Relaxed structures: P42/mnm IrO2(100) on Pnma YCrO3(001)

3 cells of IrO2(100) on 1 of YCrO3(001), with [01-1] along [100]; the film is strained by +1.0% and −2.8% in the plane and +1.2% along its normal. The learned potential PET-MAD placed the film on the substrate, for up to three pairs of terminations. DFT then relaxed up to 6 Å on each side of the interface, with the rest of the substrate held and the rest of the film rigid, and the same atoms of each slab alone.

The interface (14 Cr, 18 Ir, 78 O and 14 Y atoms), relaxed in r2SCAN+rVV10:
124
Lattice="5.5269 0 0 0 7.5238 0 0 0 44.8" pbc="T T F"
O 1.85 0.173 6.643
O 1.851 3.59 6.64
O 0.123 5.643 7.046
Y 2.945 1.884 7.428
Y 2.452 5.644 7.446
Cr 0.182 3.793 7.542
Cr 0.181 7.495 7.544
O 5.232 1.882 7.712
O 3.908 4.142 8.5
O 3.91 7.143 8.5
O 1.081 4.106 9.213
O 1.082 7.176 9.212
O 2.55 1.881 9.573
Y 5.151 5.642 9.981
Cr 2.779 3.77 10.123
Cr 2.78 7.517 10.122
Y 0.353 1.881 10.207
O 2.974 5.643 10.674
O 4.425 0.43 11.152
O 4.425 3.331 11.152
O 1.667 0.408 11.738
O 1.667 3.354 11.738
O 0.196 5.643 12.189
Cr 0 0 12.746
Y 3.141 1.881 12.651
Cr 0 3.762 12.746
Y 2.386 5.643 12.841
O 5.331 1.881 13.303
O 3.859 4.17 13.754
O 3.859 7.116 13.754
O 1.096 4.17 14.351
O 1.096 7.116 14.351
O 2.567 1.881 14.802
Y 5.15 5.643 15.264
Cr 2.764 0 15.359
Cr 2.764 3.762 15.359
Y 0.377 1.881 15.454
O 2.96 5.643 15.916
O 4.431 0.408 16.367
O 4.431 3.354 16.367
O 1.667 0.408 16.965
O 1.667 3.354 16.965
O 0.196 5.643 17.416
Y 3.141 1.881 17.878
Cr 0 0 17.973
Cr 0 3.762 17.973
Y 2.386 5.643 18.068
O 5.331 1.881 18.53
O 3.844 4.148 18.964
O 3.871 7.124 19.009
O 1.096 4.167 19.56
O 1.082 7.121 19.586
O 2.55 1.856 20.043
Y 5.141 5.619 20.479
Cr 2.741 3.738 20.561
Cr 2.741 7.511 20.62
Y 0.347 1.799 20.698
O 2.937 5.626 21.096
O 4.406 3.304 21.544
O 4.36 0.386 21.762
O 1.591 0.425 22.185
O 1.633 3.354 22.193
O 0.151 5.582 22.597
Y 3.135 1.91 23.053
Cr 5.446 3.728 23.184
Y 2.381 5.471 23.249
Cr 0.024 7.418 23.37
O 5.352 1.807 23.992
O 3.744 4.006 24.086
O 4.088 6.683 24.608
O 1.33 6.823 24.557
O 0.718 4.215 24.866
O 2.449 1.714 25.058
Ir 4.51 4.927 25.726
Ir 0.778 2.415 25.777
Ir 2.6 7.456 25.832
O 4.681 3.183 26.604
O 2.837 5.64 26.583
O 1.008 0.685 26.724
O 3.803 0.66 27.177
O 1.883 3.152 27.207
O 0.056 5.699 27.182
Ir 3.557 2.437 28.024
Ir 1.708 4.936 28.019
Ir 5.396 7.442 28.066
O 5.181 1.692 28.904
O 3.333 4.199 28.885
O 1.51 6.691 28.9
O 0.581 4.203 29.449
O 2.437 1.69 29.453
O 4.261 6.7 29.459
Ir 0.789 2.431 30.305
Ir 4.466 4.932 30.304
Ir 2.628 7.441 30.308
O 0.979 0.649 31.142
O 4.663 3.157 31.142
O 2.821 5.665 31.142
O 3.743 0.651 31.741
O 1.901 3.159 31.741
O 0.059 5.667 31.741
Ir 3.555 2.432 32.575
Ir 1.713 4.94 32.575
Ir 5.397 7.448 32.575
O 5.206 1.696 33.427
O 3.364 4.203 33.427
O 1.521 6.711 33.427
O 2.44 1.699 34.005
O 0.598 4.207 34.005
O 4.283 6.715 34.005
Ir 0.785 2.431 34.858
Ir 4.47 4.939 34.858
Ir 2.627 7.447 34.858
O 0.96 0.644 35.69
O 4.644 3.152 35.69
O 2.802 5.66 35.69
O 3.725 0.66 36.284
O 1.882 3.168 36.284
O 0.04 5.676 36.284
Ir 3.566 2.471 37.125
Ir 1.723 4.979 37.125
Ir 5.408 7.487 37.125
O 4.929 1.532 38.139
O 3.087 4.04 38.139
O 1.244 6.548 38.139

The slab of Pnma YCrO3(001) alone (14 Cr, 42 O and 14 Y atoms), relaxed in r2SCAN+rVV10:
70
Lattice="5.5269 0 0 0 7.5238 0 0 0 30.72" pbc="T T F"
O 1.85 0.173 6.644
O 1.851 3.59 6.641
O 0.123 5.643 7.048
Y 2.945 1.884 7.43
Y 2.452 5.644 7.448
Cr 0.182 3.793 7.543
Cr 0.181 7.495 7.545
O 5.232 1.882 7.713
O 3.908 4.142 8.501
O 3.91 7.143 8.502
O 1.081 4.106 9.214
O 1.082 7.176 9.213
O 2.55 1.881 9.575
Y 5.151 5.642 9.983
Cr 2.779 3.77 10.124
Cr 2.78 7.517 10.123
Y 0.353 1.881 10.208
O 2.974 5.643 10.675
O 4.425 0.43 11.153
O 4.425 3.331 11.154
O 1.667 0.408 11.739
O 1.667 3.354 11.739
O 0.196 5.643 12.19
Cr 0 0 12.747
Y 3.141 1.881 12.652
Cr 0 3.762 12.747
Y 2.386 5.643 12.842
O 5.331 1.881 13.304
O 3.859 4.17 13.755
O 3.859 7.116 13.755
O 1.096 4.17 14.353
O 1.096 7.116 14.353
O 2.567 1.881 14.804
Y 5.15 5.643 15.266
Cr 2.764 0 15.361
Cr 2.764 3.762 15.361
Y 0.377 1.881 15.456
O 2.96 5.643 15.918
O 4.431 0.408 16.369
O 4.431 3.354 16.369
O 1.667 0.408 16.966
O 1.667 3.354 16.966
O 0.196 5.643 17.417
Y 3.141 1.881 17.879
Cr 0 0 17.974
Cr 0 3.762 17.974
Y 2.386 5.643 18.069
O 5.331 1.881 18.531
O 3.862 4.174 18.985
O 3.863 7.111 18.984
O 1.105 4.181 19.573
O 1.105 7.104 19.574
O 2.573 1.88 20.043
Y 5.185 5.642 20.53
Cr 2.752 0 20.584
Cr 2.751 3.761 20.584
Y 0.399 1.88 20.713
O 2.98 5.643 21.132
O 4.457 0.344 21.514
O 4.457 3.416 21.514
O 1.616 0.388 22.19
O 1.616 3.372 22.189
O 0.233 5.641 22.904
Cr 5.344 0.033 23.155
Y 3.075 1.881 23.222
Cr 5.344 3.728 23.155
Y 2.559 5.643 23.256
O 5.331 1.881 23.595
O 3.661 3.936 24.042
O 3.663 7.349 24.042

The strained slab of P42/mnm IrO2(100) alone (18 Ir and 36 O atoms), relaxed in r2SCAN+rVV10:
54
Lattice="5.5269 0 0 0 7.5238 0 0 0 26.88" pbc="T T F"
O 2.256 1.607 6.846
O 0.414 4.115 6.846
O 4.099 6.623 6.846
Ir 0.772 2.46 7.769
Ir 4.457 4.968 7.769
Ir 2.614 7.475 7.769
O 0.907 0.626 8.572
O 4.591 3.134 8.572
O 2.749 5.642 8.572
O 3.663 0.592 9.266
O 1.821 3.1 9.266
O 5.505 5.607 9.265
Ir 3.531 2.417 10.034
Ir 1.689 4.925 10.033
Ir 5.373 7.433 10.033
O 5.187 1.691 10.875
O 3.344 4.199 10.875
O 1.502 6.707 10.875
O 2.42 1.682 11.479
O 0.578 4.19 11.479
O 4.263 6.698 11.479
Ir 0.769 2.412 12.314
Ir 4.454 4.92 12.314
Ir 2.612 7.428 12.314
O 0.959 0.632 13.147
O 4.644 3.14 13.147
O 2.802 5.648 13.147
O 3.724 0.635 13.746
O 1.881 3.143 13.746
O 0.039 5.651 13.746
Ir 3.535 2.415 14.579
Ir 1.693 4.923 14.579
Ir 5.378 7.431 14.579
O 5.187 1.679 15.431
O 3.344 4.187 15.431
O 1.502 6.695 15.431
O 2.421 1.682 16.009
O 0.579 4.191 16.009
O 4.263 6.698 16.009
Ir 0.765 2.414 16.863
Ir 4.45 4.922 16.863
Ir 2.608 7.43 16.863
O 0.94 0.627 17.695
O 4.625 3.135 17.695
O 2.783 5.643 17.695
O 3.705 0.643 18.288
O 1.863 3.151 18.288
O 0.021 5.659 18.288
Ir 3.546 2.454 19.129
Ir 1.704 4.962 19.129
Ir 5.388 7.47 19.129
O 4.909 1.515 20.143
O 3.067 4.023 20.143
O 1.225 6.531 20.143
